Relaxed structures from a DFT study of a 4-layer stack of InSe in AbbA CaaC AbbA BaaB stacking; sites lettered from the bottom, anions in capitals

They can include metastable forms, forms that only their symmetry keeps from distorting, and reference structures, such as a clean host or a free molecule. Many lattices were held, and may come from another functional.

A free-standing sheet (8 In and 8 Se atoms), relaxed in r2SCAN+rVV10:
16
Lattice="3.4685 -2.0026 0 3.4685 2.0026 0 0 0 45" pbc="T T F"
Se 0 0 7.115
In 2.312 0 8.395
In 2.312 0 11.183
Se 0 0 12.462
Se 4.625 0 15.585
In 0 0 16.865
In 0 0 19.653
Se 4.625 0 20.932
Se 0 0 24.047
In 2.312 0 25.326
In 2.312 0 28.114
Se 0 0 29.393
Se 2.312 0 32.559
In 0 0 33.838
In 0 0 36.626
Se 2.312 0 37.906

A free-standing sheet (8 In and 8 Se atoms), relaxed in rev-vdW-DF2:
16
Lattice="3.4942 -2.0174 0 3.4942 2.0174 0 0 0 46" pbc="T T F"
Se 0 0 7.663
In 2.329 0 8.962
In 2.329 0 11.766
Se 0 0 13.066
Se 4.659 0 16.075
In 0 0 17.376
In 0 0 20.18
Se 4.659 0 21.482
Se 0 0 24.485
In 2.329 0 25.785
In 2.329 0 28.589
Se 0 0 29.89
Se 2.329 0 32.968
In 0 0 34.269
In 0 0 37.073
Se 2.329 0 38.372

A free-standing sheet (8 In and 8 Se atoms), relaxed in optB86b-vdW:
16
Lattice="3.4831 -2.011 0 3.4831 2.011 0 0 0 46" pbc="T T F"
Se 0 0 7.654
In 2.322 0 8.959
In 2.322 0 11.757
Se 0 0 13.063
Se 4.644 0 16.071
In 0 0 17.378
In 0 0 20.177
Se 4.644 0 21.483
Se 0 0 24.486
In 2.322 0 25.791
In 2.322 0 28.59
Se 0 0 29.896
Se 2.322 0 32.969
In 0 0 34.275
In 0 0 37.074
Se 2.322 0 38.378

A free-standing sheet (8 In and 8 Se atoms), relaxed in LDA:
16
Lattice="3.422 -1.9757 0 3.422 1.9757 0 0 0 45" pbc="T T F"
Se 0 0 7.55
In 2.281 0 8.832
In 2.281 0 11.574
Se 0 0 12.86
Se 4.563 0 15.728
In 0 0 17.014
In 0 0 19.758
Se 4.563 0 21.045
Se 0 0 23.915
In 2.281 0 25.2
In 2.281 0 27.944
Se 0 0 29.23
Se 2.281 0 32.181
In 0 0 33.467
In 0 0 36.21
Se 2.281 0 37.492
